Relaxed point defects in LaAsSe3Sr3 (I-43m)

Each is one defect in a periodic cell, named by the atoms that it adds and removes. Nearby atoms may have rearranged, and its site needn't be the most stable one. Unless it was free, the lattice is the bulk crystal's, which may come from another functional.

One Se vacancy (As8La8Se23Sr24, net moment 1 μB), relaxed in r2SCAN+rVV10:
63
Lattice="0 0 -12.4623 0 12.4623 0 12.4623 12.4623 -12.4623" pbc="T T T"
As 10.985 13.975 -23.401
Se 10.908 20.278 -23.36
Se 10.922 10.922 -20.268
Sr 10.837 14.018 -20.281
Se 10.902 17.113 -20.251
Sr 10.865 20.249 -20.248
La 4.719 4.719 -17.174
La 7.745 7.745 -17.173
As 7.735 17.183 -17.192
Sr 4.679 10.869 -17.133
Se 7.791 10.885 -17.136
Sr 10.902 10.902 -17.103
Sr 7.788 14.047 -17.131
Se 10.925 14.022 -17.131
Sr 10.869 17.141 -17.133
Se 10.885 20.253 -17.136
Se 4.666 4.666 -14.044
Sr 4.68 7.786 -14.048
Se 7.791 7.791 -14.043
Se 4.646 10.904 -14.022
Sr 7.815 10.9 -14.018
As 10.961 10.961 -13.966
Sr 4.663 14.016 -14.022
Se 7.813 14.022 -14.022
La 10.924 13.976 -13.978
Sr 7.786 17.142 -14.048
Se 10.904 17.108 -14.022
Sr 10.9 20.278 -14.018
La 1.525 1.525 -11.055
Se 1.561 4.637 -10.888
Sr 4.679 4.679 -10.881
Sr 1.558 7.821 -10.913
Se 4.669 7.793 -10.878
Sr 7.788 7.788 -10.881
Sr 4.652 10.905 -10.909
Se 7.816 10.908 -10.898
La 10.948 10.948 -10.948
As 1.513 10.985 -10.939
Se 4.637 14.023 -10.888
Sr 7.821 14.02 -10.913
Se 7.793 17.131 -10.878
Sr 10.905 17.115 -10.909
Sr 1.583 4.746 -7.789
Se 1.576 7.792 -7.792
Sr 1.555 10.837 -7.818
Se 4.65 10.902 -7.789
Sr 7.787 10.865 -7.786
Sr 4.746 14.045 -7.789
Se 7.792 14.038 -7.792
As 4.701 4.701 -7.74
La 4.726 7.744 -7.746
As 7.735 7.735 -7.739
La 7.744 17.188 -7.746
Se 1.575 4.651 -4.692
As 4.72 7.735 -4.73
Sr 1.585 7.788 -4.669
Se 1.56 10.925 -4.669
Se 4.651 14.037 -4.692
Sr 1.559 1.559 -4.56
Sr 1.554 4.663 -1.56
Se 1.559 7.813 -1.56
As 1.508 1.508 -1.509
La 1.514 10.924 -1.516
